Relaxed structures from a DFT study of Zr(NEtMe)4 adsorbed on Si(100)-(2×1), with one H on each dimer atom

They can include metastable forms and reference structures, such as a clean host or a free molecule. Learned potentials proposed many of the starting structures, and made any amorphous part.

A slab (C12H80N4Si112Zr), relaxed in r2SCAN+rVV10 with the first 64 atoms held:
209
Lattice="15.3747 0 0 0 15.3747 0 0 0 34" pbc="T T F"
H 1.139 0 5.006
H 2.704 0 5.006
H 4.983 0 5.006
H 6.548 0 5.006
H 8.827 0 5.006
H 10.392 0 5.006
H 12.671 0 5.006
H 14.235 0 5.006
H 1.137 3.844 5
H 2.707 3.844 5
H 4.98 3.844 5
H 6.551 3.844 5
H 8.824 3.844 5
H 10.395 3.844 5
H 12.668 3.844 5
H 14.238 3.844 5
H 1.139 7.687 5.006
H 2.704 7.687 5.006
H 4.983 7.687 5.006
H 6.548 7.687 5.006
H 8.827 7.687 5.006
H 10.392 7.687 5.006
H 12.671 7.687 5.006
H 14.235 7.687 5.006
H 1.137 11.531 5
H 2.707 11.531 5
H 4.98 11.531 5
H 6.551 11.531 5
H 8.824 11.531 5
H 10.395 11.531 5
H 12.668 11.531 5
H 14.238 11.531 5
Si 0 0 5.928
Si 3.844 0 5.928
Si 7.687 0 5.928
Si 11.531 0 5.928
Si 0 3.844 5.928
Si 3.844 3.844 5.928
Si 7.687 3.844 5.928
Si 11.531 3.844 5.928
Si 0 7.687 5.928
Si 3.844 7.687 5.928
Si 7.687 7.687 5.928
Si 11.531 7.687 5.928
Si 0 11.531 5.928
Si 3.844 11.531 5.928
Si 7.687 11.531 5.928
Si 11.531 11.531 5.928
Si 0 1.922 7.287
Si 3.844 1.922 7.287
Si 7.687 1.922 7.287
Si 11.531 1.922 7.287
Si 0 5.766 7.287
Si 3.844 5.766 7.287
Si 7.687 5.766 7.287
Si 11.531 5.766 7.287
Si 0 9.609 7.287
Si 3.844 9.609 7.287
Si 7.687 9.609 7.287
Si 11.531 9.609 7.287
Si 0 13.453 7.287
Si 3.844 13.453 7.287
Si 7.687 13.453 7.287
Si 11.531 13.453 7.287
Si 1.922 1.956 8.644
Si 5.766 1.956 8.647
Si 9.608 1.956 8.645
Si 13.453 1.955 8.644
Si 1.922 5.732 8.644
Si 5.766 5.731 8.647
Si 9.609 5.732 8.645
Si 13.452 5.732 8.644
Si 1.921 9.644 8.642
Si 5.766 9.64 8.645
Si 9.608 9.639 8.644
Si 13.454 9.642 8.642
Si 1.922 13.422 8.643
Si 5.764 13.422 8.645
Si 9.61 13.419 8.642
Si 13.453 13.42 8.642
Si 1.922 0.002 9.918
Si 5.764 0.002 9.921
Si 9.61 -0.001 9.915
Si 13.451 0 9.915
Si 1.919 7.689 9.915
Si 5.768 7.686 9.922
Si 9.606 7.685 9.921
Si 13.454 7.688 9.916
Si 1.923 3.844 10.088
Si 5.768 3.844 10.093
Si 9.606 3.845 10.09
Si 13.449 3.844 10.087
Si 1.92 11.533 10.083
Si 5.763 11.532 10.082
Si 9.611 11.53 10.081
Si 13.456 11.531 10.082
Si 3.841 0.009 11.239
Si 11.53 0.002 11.233
Si 0 7.688 11.234
Si 3.84 7.693 11.229
Si 7.687 7.679 11.245
Si 11.532 7.69 11.23
Si 7.69 15.372 11.229
Si 15.372 15.372 11.229
Si 3.845 3.842 11.493
Si 7.689 3.845 11.501
Si 11.528 3.842 11.492
Si 15.372 3.845 11.485
Si 0 11.533 11.487
Si 3.839 11.537 11.483
Si 7.687 11.529 11.477
Si 11.535 11.531 11.479
Si 3.846 1.815 12.746
Si 7.692 1.805 12.726
Si 11.525 1.81 12.736
Si 15.369 1.811 12.716
Si -0.001 5.875 12.728
Si 3.839 5.88 12.72
Si 11.532 5.879 12.723
Si -0.001 9.501 12.726
Si 3.838 9.508 12.72
Si 7.688 9.505 12.721
Si 11.534 9.505 12.721
Si 0.001 13.563 12.729
Si 3.84 13.566 12.725
Si 7.686 13.554 12.717
Si 11.534 13.559 12.719
Si 7.686 5.873 12.758
Si 1.908 1.209 13.946
Si 5.779 1.194 13.948
Si 13.453 1.203 13.945
Si 1.921 6.485 13.945
Si 5.747 6.508 13.946
Si 13.451 6.485 13.945
Si 1.921 8.894 13.946
Si 5.762 8.911 13.937
Si 9.612 8.906 13.94
Si 13.452 8.894 13.945
Si 5.767 14.162 13.937
Si 9.609 14.151 13.935
Si 13.451 14.17 13.945
Si 9.605 1.182 13.952
Si 9.622 6.501 13.952
Si 1.921 14.176 13.951
H 1.859 1.747 15.335
H 13.459 1.738 15.34
H 8.125 3.791 15.268
H 1.927 5.947 15.34
H 13.448 5.95 15.34
H 1.922 9.429 15.34
H 5.76 9.445 15.332
H 9.614 9.444 15.334
H 13.45 9.43 15.339
H 1.922 13.642 15.346
H 5.764 13.612 15.325
H 9.614 13.603 15.325
H 13.448 13.634 15.339
H 5.835 1.706 15.351
H 9.593 1.682 15.357
H 5.687 6.014 15.351
H 9.666 5.994 15.354
H 6.491 3.809 15.943
H 3.999 0.535 16.152
H 3.963 3.142 16.161
C 7.54 4.005 16.182
H 7.645 5.085 16.374
H 7.691 0.111 16.666
H 9.988 3.386 16.69
C 4.2 0.6 17.237
C 3.962 2.985 17.257
N 7.984 3.21 17.299
H 7.33 13.901 17.341
H 2.917 2.754 17.517
C 7.857 14.844 17.544
H 4.85 15.136 17.5
N 4.81 1.859 17.602
C 9.378 3.475 17.605
H 3.743 5.103 17.611
H 8.936 14.621 17.576
H 3.231 0.455 17.74
H 5.404 4.551 17.756
H 9.495 4.522 17.934
C 4.364 4.274 17.958
H 9.914 1.504 18.322
Zr 6.704 2.04 18.454
N 7.402 0.133 18.748
C 9.934 2.54 18.665
H 10.966 2.801 18.904
H 4.247 4.182 19.04
H 7.054 12.789 19.347
H 9.36 2.597 19.597
H 8.764 14.516 19.999
C 7.692 14.779 19.967
H 7.817 4.528 20.083
C 6.859 13.511 20.141
H 5.794 13.754 20.125
N 6.54 2.913 20.304
H 4.985 1.533 20.609
H 7.509 0.073 20.814
C 7.136 4.12 20.839
H 6.356 4.884 20.999
C 5.482 2.361 21.13
H 7.089 13.027 21.092
H 4.708 3.111 21.358
H 8.676 3.154 22.019
H 5.849 1.959 22.083
C 7.901 3.913 22.145
H 8.377 4.844 22.46
H 7.24 3.592 22.951

A slab (C12H80N4Si112Zr), relaxed in r2SCAN+rVV10 with the first 64 atoms held:
209
Lattice="15.3747 0 0 0 15.3747 0 0 0 34" pbc="T T F"
H 1.139 0 5.006
H 2.704 0 5.006
H 4.983 0 5.006
H 6.548 0 5.006
H 8.827 0 5.006
H 10.392 0 5.006
H 12.671 0 5.006
H 14.235 0 5.006
H 1.137 3.844 5
H 2.707 3.844 5
H 4.98 3.844 5
H 6.551 3.844 5
H 8.824 3.844 5
H 10.395 3.844 5
H 12.668 3.844 5
H 14.238 3.844 5
H 1.139 7.687 5.006
H 2.704 7.687 5.006
H 4.983 7.687 5.006
H 6.548 7.687 5.006
H 8.827 7.687 5.006
H 10.392 7.687 5.006
H 12.671 7.687 5.006
H 14.235 7.687 5.006
H 1.137 11.531 5
H 2.707 11.531 5
H 4.98 11.531 5
H 6.551 11.531 5
H 8.824 11.531 5
H 10.395 11.531 5
H 12.668 11.531 5
H 14.238 11.531 5
Si 0 0 5.928
Si 3.844 0 5.928
Si 7.687 0 5.928
Si 11.531 0 5.928
Si 0 3.844 5.928
Si 3.844 3.844 5.928
Si 7.687 3.844 5.928
Si 11.531 3.844 5.928
Si 0 7.687 5.928
Si 3.844 7.687 5.928
Si 7.687 7.687 5.928
Si 11.531 7.687 5.928
Si 0 11.531 5.928
Si 3.844 11.531 5.928
Si 7.687 11.531 5.928
Si 11.531 11.531 5.928
Si 0 1.922 7.287
Si 3.844 1.922 7.287
Si 7.687 1.922 7.287
Si 11.531 1.922 7.287
Si 0 5.766 7.287
Si 3.844 5.766 7.287
Si 7.687 5.766 7.287
Si 11.531 5.766 7.287
Si 0 9.609 7.287
Si 3.844 9.609 7.287
Si 7.687 9.609 7.287
Si 11.531 9.609 7.287
Si 0 13.453 7.287
Si 3.844 13.453 7.287
Si 7.687 13.453 7.287
Si 11.531 13.453 7.287
Si 1.923 1.957 8.645
Si 5.766 1.957 8.649
Si 9.608 1.956 8.646
Si 13.453 1.957 8.642
Si 1.923 5.732 8.646
Si 5.766 5.73 8.649
Si 9.608 5.731 8.646
Si 13.452 5.734 8.642
Si 1.922 9.641 8.642
Si 5.766 9.64 8.645
Si 9.609 9.639 8.643
Si 13.454 9.641 8.641
Si 1.923 13.423 8.643
Si 5.765 13.425 8.646
Si 9.609 13.421 8.642
Si 13.453 13.417 8.638
Si 1.926 0.003 9.919
Si 5.766 0.003 9.927
Si 9.606 0 9.918
Si 1.922 7.687 9.918
Si 5.766 7.685 9.922
Si 9.607 7.685 9.92
Si 13.453 7.688 9.915
Si 13.454 15.372 9.905
Si 1.927 3.844 10.092
Si 5.768 3.844 10.098
Si 9.604 3.843 10.093
Si 13.451 3.846 10.084
Si 1.92 11.531 10.079
Si 5.764 11.533 10.082
Si 9.611 11.53 10.079
Si 13.457 11.53 10.077
Si 3.843 0.01 11.245
Si 7.689 -0.001 11.244
Si -0.001 7.688 11.232
Si 3.842 7.688 11.237
Si 7.687 7.682 11.242
Si 11.532 7.689 11.231
Si 11.536 15.373 11.22
Si 15.371 15.369 11.222
Si 3.847 3.843 11.504
Si 7.687 3.842 11.51
Si 11.53 3.846 11.488
Si 15.373 3.847 11.482
Si 0 11.532 11.482
Si 3.839 11.534 11.478
Si 7.689 11.53 11.476
Si 11.537 11.529 11.473
Si 11.535 1.807 12.714
Si 15.365 1.809 12.705
Si 3.842 5.88 12.739
Si 11.53 5.879 12.726
Si 15.373 5.877 12.727
Si 3.84 9.508 12.721
Si 7.688 9.507 12.719
Si 11.535 9.505 12.719
Si 15.373 9.503 12.723
Si 7.692 13.55 12.727
Si 0 13.561 12.722
Si 3.839 13.56 12.721
Si 11.541 13.557 12.706
Si 3.847 1.815 12.759
Si 7.689 1.803 12.751
Si 7.687 5.878 12.753
Si 1.898 1.204 13.937
Si 9.627 1.177 13.94
Si 13.453 1.201 13.937
Si 1.916 6.495 13.948
Si 13.452 6.487 13.946
Si 1.92 8.901 13.943
Si 5.765 8.915 13.94
Si 9.611 8.912 13.938
Si 13.452 8.895 13.944
Si 5.763 14.14 13.942
Si 9.625 14.145 13.934
Si 1.919 14.171 13.944
Si 13.452 14.168 13.939
Si 5.771 1.169 13.969
Si 5.759 6.511 13.956
Si 9.618 6.508 13.951
H 1.824 1.745 15.324
H 9.672 1.695 15.334
H 13.456 1.74 15.33
H 1.901 5.973 15.347
H 13.451 5.953 15.341
H 1.919 9.438 15.337
H 9.613 9.45 15.331
H 13.451 9.433 15.337
H 5.766 9.454 15.333
H 1.917 13.637 15.34
H 5.744 13.585 15.328
H 9.657 13.589 15.319
H 13.446 13.631 15.332
H 5.798 1.645 15.382
H 5.741 6.016 15.361
H 9.653 6.013 15.357
H 7.518 4.456 15.684
H 3.407 4.083 15.912
H 5.131 3.711 16.051
H 7.765 2.77 16.165
H 9.09 3.928 16.314
C 8.001 3.806 16.433
H 8.014 15.046 16.374
H 3.66 1.713 16.518
C 4.196 3.793 16.61
H 6.482 15.139 17.225
C 3.851 2.482 17.287
H 4.32 4.595 17.341
H 9.982 0.622 17.36
H 7.37 6.148 17.378
H 7.439 12.88 17.436
C 7.561 15.041 17.384
H 2.9 2.588 17.836
N 7.557 4.108 17.779
C 7.849 13.694 18.039
N 8.022 0.819 18.131
C 7.83 5.484 18.13
H 8.915 5.683 18.073
H 8.922 13.521 18.141
H 4.29 15.353 18.148
N 4.888 2.021 18.173
C 9.461 0.864 18.299
H 9.781 1.872 18.587
Zr 6.828 2.413 18.71
C 4.514 0.794 18.854
H 7.401 13.649 19.034
H 9.833 0.173 19.069
H 5.33 0.437 19.504
H 3.635 0.931 19.499
C 7.316 5.851 19.509
H 6.238 5.685 19.576
H 7.513 6.903 19.723
H 7.793 5.245 20.281
H 8.978 2.528 20.685
N 6.901 2.658 20.749
H 4.884 3.109 21.065
C 8.17 2.467 21.428
H 8.171 0.309 21.466
C 5.802 2.961 21.639
H 8.347 3.3 22.128
C 8.294 1.137 22.168
H 5.992 3.885 22.207
H 5.607 2.163 22.369
H 9.274 1.046 22.643
H 7.536 1.042 22.946

A slab (C12H80N4Si112Zr), relaxed in r2SCAN+rVV10 with the first 64 atoms held:
209
Lattice="15.3747 0 0 0 15.3747 0 0 0 34" pbc="T T F"
H 1.139 0 5.006
H 2.704 0 5.006
H 4.983 0 5.006
H 6.548 0 5.006
H 8.827 0 5.006
H 10.392 0 5.006
H 12.671 0 5.006
H 14.235 0 5.006
H 1.137 3.844 5
H 2.707 3.844 5
H 4.98 3.844 5
H 6.551 3.844 5
H 8.824 3.844 5
H 10.395 3.844 5
H 12.668 3.844 5
H 14.238 3.844 5
H 1.139 7.687 5.006
H 2.704 7.687 5.006
H 4.983 7.687 5.006
H 6.548 7.687 5.006
H 8.827 7.687 5.006
H 10.392 7.687 5.006
H 12.671 7.687 5.006
H 14.235 7.687 5.006
H 1.137 11.531 5
H 2.707 11.531 5
H 4.98 11.531 5
H 6.551 11.531 5
H 8.824 11.531 5
H 10.395 11.531 5
H 12.668 11.531 5
H 14.238 11.531 5
Si 0 0 5.928
Si 3.844 0 5.928
Si 7.687 0 5.928
Si 11.531 0 5.928
Si 0 3.844 5.928
Si 3.844 3.844 5.928
Si 7.687 3.844 5.928
Si 11.531 3.844 5.928
Si 0 7.687 5.928
Si 3.844 7.687 5.928
Si 7.687 7.687 5.928
Si 11.531 7.687 5.928
Si 0 11.531 5.928
Si 3.844 11.531 5.928
Si 7.687 11.531 5.928
Si 11.531 11.531 5.928
Si 0 1.922 7.287
Si 3.844 1.922 7.287
Si 7.687 1.922 7.287
Si 11.531 1.922 7.287
Si 0 5.766 7.287
Si 3.844 5.766 7.287
Si 7.687 5.766 7.287
Si 11.531 5.766 7.287
Si 0 9.609 7.287
Si 3.844 9.609 7.287
Si 7.687 9.609 7.287
Si 11.531 9.609 7.287
Si 0 13.453 7.287
Si 3.844 13.453 7.287
Si 7.687 13.453 7.287
Si 11.531 13.453 7.287
Si 1.921 1.956 8.646
Si 5.766 1.956 8.642
Si 9.609 1.956 8.644
Si 13.454 1.956 8.648
Si 1.921 5.732 8.646
Si 5.765 5.734 8.642
Si 9.61 5.732 8.645
Si 13.454 5.731 8.648
Si 1.921 9.641 8.644
Si 5.767 9.641 8.643
Si 9.609 9.641 8.643
Si 13.453 9.641 8.646
Si 1.921 13.422 8.644
Si 5.766 13.417 8.639
Si 9.609 13.42 8.643
Si 13.453 13.424 8.646
Si 1.917 0.001 9.92
Si 9.61 0 9.915
Si 13.454 0.003 9.926
Si 1.921 7.686 9.92
Si 5.769 7.688 9.917
Si 9.61 7.687 9.918
Si 13.455 7.686 9.922
Si 5.765 15.371 9.907
Si 1.917 3.844 10.092
Si 5.765 3.847 10.082
Si 9.613 3.844 10.089
Si 13.456 3.844 10.096
Si 1.923 11.531 10.082
Si 5.769 11.53 10.082
Si 9.607 11.53 10.082
Si 13.451 11.533 10.084
Si 0.001 0.004 11.248
Si 11.527 0.006 11.237
Si 0.001 7.684 11.242
Si 3.846 7.69 11.23
Si 7.689 7.686 11.235
Si 11.531 7.687 11.235
Si 3.847 15.372 11.223
Si 7.683 15.368 11.222
Si 0 3.842 11.509
Si 3.844 3.847 11.485
Si 7.686 3.846 11.482
Si 11.534 3.841 11.497
Si 0.001 11.533 11.482
Si 3.848 11.532 11.478
Si 7.688 11.53 11.486
Si 11.526 11.532 11.482
Si 3.849 1.81 12.713
Si 7.679 1.809 12.704
Si 11.531 1.811 12.744
Si 3.847 5.88 12.724
Si 7.69 5.873 12.73
Si 11.533 5.876 12.731
Si 0.001 9.507 12.723
Si 3.849 9.506 12.721
Si 7.689 9.5 12.727
Si 11.528 9.504 12.724
Si 0.002 13.556 12.732
Si 3.849 13.561 12.715
Si 7.687 13.562 12.725
Si 11.523 13.561 12.721
Si -0.002 1.809 12.757
Si 0.003 5.878 12.751
Si 1.942 1.191 13.943
Si 5.766 1.204 13.936
Si 9.589 1.21 13.935
Si 1.935 6.509 13.949
Si 5.767 6.485 13.947
Si 1.926 8.912 13.94
Si 5.767 8.894 13.945
Si 9.61 8.891 13.948
Si 13.452 8.907 13.943
Si 1.933 14.159 13.942
Si 5.765 14.171 13.941
Si 9.606 14.177 13.947
Si 13.445 14.151 13.942
Si 13.447 1.181 13.969
Si 9.611 6.482 13.952
Si 13.447 6.501 13.953
H 2 1.716 15.338
H 5.769 1.745 15.328
H 9.52 1.761 15.317
H 9.613 5.947 15.346
H 5.762 5.951 15.341
H 1.928 9.447 15.335
H 5.765 9.43 15.339
H 9.611 9.429 15.342
H 13.452 9.443 15.337
H 1.954 13.617 15.333
H 5.761 13.637 15.335
H 9.606 13.643 15.343
H 13.425 13.592 15.327
H 13.444 1.675 15.376
H 0.597 4.122 15.385
H 1.973 6.005 15.353
H 13.422 5.996 15.356
H 11.662 3.25 15.716
H 14.31 3.786 15.877
C 15.344 3.832 16.229
H 0.538 0.101 16.522
H 11.464 0.769 16.531
H 0.273 2.824 16.526
C 11.638 3.499 16.792
H 12.212 4.417 16.934
H 14.212 15.269 16.904
H 10.587 3.713 17.041
H 15.161 5.816 17.038
H 0.018 13.144 17.226
C 0.109 4.816 17.377
C 15.209 15.296 17.355
C 11.363 1.233 17.531
H 10.296 1.492 17.625
N 12.171 2.433 17.614
H 1.176 4.925 17.644
H 1.95 1.425 18.032
C 0.139 13.933 17.971
N 15.253 1.026 18.288
H 1.163 13.88 18.344
N 14.704 4.417 18.533
H 11.131 14.669 18.453
C 11.712 0.206 18.599
H 12.768 15.292 18.566
C 1.199 1.292 18.827
Zr 13.906 2.515 18.762
H 14.836 13.73 18.803
H 14.322 6.386 19.204
H 1.19 2.22 19.418
H 1.558 0.499 19.497
H 11.502 0.593 19.598
C 14.738 5.433 19.565
H 0.391 5.64 19.904
H 11.823 3.621 20.442
H 14.161 5.12 20.437
N 13.465 2.355 20.762
H 14.803 0.844 21.233
C 12.307 3.071 21.257
C 14.083 1.489 21.748
H 11.554 2.386 21.68
H 12.556 3.806 22.035
H 13.323 0.818 22.185
H 0.19 2.895 22.461
C 14.797 2.236 22.872
H 14.104 2.847 23.453
H 15.274 1.534 23.559

A slab (C12H80N4Si112Zr), relaxed in r2SCAN+rVV10 with the first 64 atoms held:
209
Lattice="15.3747 0 0 0 15.3747 0 0 0 34" pbc="T T F"
H 1.139 0 5.006
H 2.704 0 5.006
H 4.983 0 5.006
H 6.548 0 5.006
H 8.827 0 5.006
H 10.392 0 5.006
H 12.671 0 5.006
H 14.235 0 5.006
H 1.137 3.844 5
H 2.707 3.844 5
H 4.98 3.844 5
H 6.551 3.844 5
H 8.824 3.844 5
H 10.395 3.844 5
H 12.668 3.844 5
H 14.238 3.844 5
H 1.139 7.687 5.006
H 2.704 7.687 5.006
H 4.983 7.687 5.006
H 6.548 7.687 5.006
H 8.827 7.687 5.006
H 10.392 7.687 5.006
H 12.671 7.687 5.006
H 14.235 7.687 5.006
H 1.137 11.531 5
H 2.707 11.531 5
H 4.98 11.531 5
H 6.551 11.531 5
H 8.824 11.531 5
H 10.395 11.531 5
H 12.668 11.531 5
H 14.238 11.531 5
Si 0 0 5.928
Si 3.844 0 5.928
Si 7.687 0 5.928
Si 11.531 0 5.928
Si 0 3.844 5.928
Si 3.844 3.844 5.928
Si 7.687 3.844 5.928
Si 11.531 3.844 5.928
Si 0 7.687 5.928
Si 3.844 7.687 5.928
Si 7.687 7.687 5.928
Si 11.531 7.687 5.928
Si 0 11.531 5.928
Si 3.844 11.531 5.928
Si 7.687 11.531 5.928
Si 11.531 11.531 5.928
Si 0 1.922 7.287
Si 3.844 1.922 7.287
Si 7.687 1.922 7.287
Si 11.531 1.922 7.287
Si 0 5.766 7.287
Si 3.844 5.766 7.287
Si 7.687 5.766 7.287
Si 11.531 5.766 7.287
Si 0 9.609 7.287
Si 3.844 9.609 7.287
Si 7.687 9.609 7.287
Si 11.531 9.609 7.287
Si 0 13.453 7.287
Si 3.844 13.453 7.287
Si 7.687 13.453 7.287
Si 11.531 13.453 7.287
Si 1.921 1.956 8.646
Si 5.766 1.956 8.642
Si 9.609 1.956 8.644
Si 13.454 1.956 8.648
Si 1.921 5.732 8.646
Si 5.765 5.734 8.642
Si 9.61 5.732 8.645
Si 13.454 5.731 8.648
Si 1.921 9.641 8.644
Si 5.767 9.642 8.643
Si 9.609 9.641 8.643
Si 13.453 9.641 8.646
Si 1.921 13.422 8.644
Si 5.766 13.417 8.639
Si 9.609 13.42 8.642
Si 13.453 13.424 8.646
Si 1.917 0.001 9.92
Si 9.61 0 9.915
Si 13.454 0.003 9.926
Si 1.921 7.687 9.92
Si 5.769 7.688 9.917
Si 9.61 7.687 9.918
Si 13.455 7.686 9.922
Si 5.765 15.371 9.906
Si 1.917 3.844 10.092
Si 5.764 3.847 10.082
Si 9.613 3.844 10.088
Si 13.456 3.844 10.096
Si 1.923 11.532 10.082
Si 5.769 11.53 10.081
Si 9.607 11.531 10.081
Si 13.451 11.533 10.084
Si 0.001 0.004 11.247
Si 11.527 0.006 11.237
Si 0.002 7.685 11.242
Si 3.847 7.691 11.23
Si 7.689 7.686 11.235
Si 11.531 7.688 11.235
Si 3.847 15.373 11.222
Si 7.683 15.368 11.222
Si 0 3.843 11.509
Si 3.844 3.847 11.484
Si 7.686 3.847 11.481
Si 11.534 3.841 11.497
Si 0.001 11.534 11.481
Si 3.848 11.532 11.478
Si 7.688 11.53 11.486
Si 11.526 11.532 11.482
Si 3.849 1.81 12.712
Si 7.679 1.809 12.703
Si 11.531 1.811 12.743
Si 3.847 5.88 12.723
Si 7.69 5.874 12.73
Si 11.532 5.877 12.731
Si 0.001 9.508 12.722
Si 3.849 9.506 12.72
Si 7.689 9.5 12.727
Si 11.528 9.504 12.724
Si 0.002 13.557 12.731
Si 3.849 13.561 12.715
Si 7.687 13.562 12.725
Si 11.523 13.561 12.72
Si 15.373 1.809 12.757
Si 0.003 5.879 12.751
Si 1.941 1.191 13.942
Si 5.766 1.204 13.936
Si 9.588 1.21 13.934
Si 1.936 6.51 13.948
Si 5.767 6.486 13.946
Si 1.926 8.913 13.939
Si 5.767 8.894 13.945
Si 9.61 8.892 13.948
Si 13.452 8.908 13.942
Si 1.932 14.159 13.942
Si 5.765 14.171 13.941
Si 9.606 14.176 13.947
Si 13.445 14.15 13.941
Si 13.447 1.181 13.968
Si 9.611 6.482 13.951
Si 13.447 6.503 13.952
H 1.999 1.715 15.337
H 5.769 1.745 15.328
H 9.517 1.761 15.315
H 9.613 5.947 15.346
H 5.762 5.951 15.341
H 1.928 9.448 15.334
H 5.765 9.431 15.339
H 9.61 9.429 15.341
H 13.452 9.445 15.336
H 1.953 13.617 15.333
H 5.761 13.637 15.335
H 9.606 13.643 15.342
H 13.425 13.591 15.326
H 13.444 1.675 15.375
H 0.596 4.124 15.357
H 1.976 6.006 15.352
H 13.42 6 15.355
H 11.657 3.246 15.684
H 14.307 3.795 15.848
C 15.34 3.842 16.202
H 0.532 0.106 16.512
H 11.455 0.773 16.522
H 0.266 2.835 16.507
C 11.634 3.504 16.759
H 12.208 4.423 16.892
H 14.206 15.269 16.894
H 10.583 3.722 17.005
H 15.161 5.833 16.997
H 0.024 13.154 17.242
C 0.105 4.834 17.344
C 15.202 15.307 17.346
C 11.354 1.246 17.518
H 10.287 1.509 17.608
N 12.165 2.445 17.59
H 1.172 4.942 17.611
H 1.934 1.459 18.019
C 0.141 13.953 17.978
N 15.237 1.048 18.266
H 1.165 13.91 18.351
N 14.697 4.446 18.501
H 11.115 14.69 18.455
C 11.699 0.227 18.594
H 12.755 15.31 18.564
Zr 13.902 2.544 18.736
C 1.179 1.327 18.811
H 14.839 13.755 18.813
H 14.32 6.42 19.164
H 1.16 2.258 19.395
H 1.539 0.541 19.488
C 14.735 5.468 19.528
H 11.49 0.622 19.59
H 0.39 5.672 19.863
H 11.899 3.722 20.426
H 14.16 5.16 20.403
N 13.457 2.348 20.732
H 14.68 0.733 21.162
C 12.332 3.113 21.229
H 11.53 2.459 21.608
C 13.987 1.396 21.689
H 12.605 3.803 22.039
H 13.171 0.755 22.069
H 0.149 2.671 22.52
C 14.709 2.036 22.873
H 15.129 1.269 23.527
H 14.036 2.65 23.472

The free adsorbate (C12H32N4Zr), relaxed in r2SCAN+rVV10:
49
C12H32N4Zr
Zr -0.117 -0.04 -0.318
C 0.034 -3.952 1.355
C 0.864 -2.687 1.147
N 0.561 -1.973 -0.077
C 0.993 -2.662 -1.276
H -1.031 -3.712 1.354
H 0.216 -4.684 0.567
H 0.282 -4.424 2.308
H 1.935 -2.953 1.17
H 0.699 -2.009 1.991
H 0.879 -2.012 -2.152
H 2.057 -2.945 -1.222
H 0.419 -3.576 -1.482
C 1.009 2.027 3.333
C 0.188 2.141 2.051
N -0.255 0.872 1.517
C -1.216 0.175 2.348
H 1.879 1.386 3.176
H 0.421 1.604 4.149
H 1.358 3.01 3.654
H -0.682 2.794 2.243
H 0.785 2.64 1.282
H -0.787 -0.208 3.283
H -1.622 -0.698 1.815
H -2.077 0.812 2.61
C 3.057 0.493 -0.117
C 2.558 1.205 -1.364
N 1.126 1.074 -1.552
C 0.7 1.764 -2.753
H 2.874 -0.583 -0.174
H 2.56 0.872 0.781
H 4.129 0.645 0.011
H 2.826 2.273 -1.303
H 3.095 0.813 -2.244
H -0.373 1.643 -2.909
H 1.212 1.377 -3.648
H 0.919 2.842 -2.702
C -2.508 2.232 -0.637
C -2.909 0.986 -1.408
N -1.941 -0.088 -1.3
C -2.393 -1.264 -2.017
H -3.23 3.032 -0.806
H -1.527 2.601 -0.954
H -2.46 2.036 0.435
H -3.05 1.246 -2.471
H -3.896 0.644 -1.054
H -2.549 -1.053 -3.086
H -3.348 -1.642 -1.62
H -1.666 -2.075 -1.937
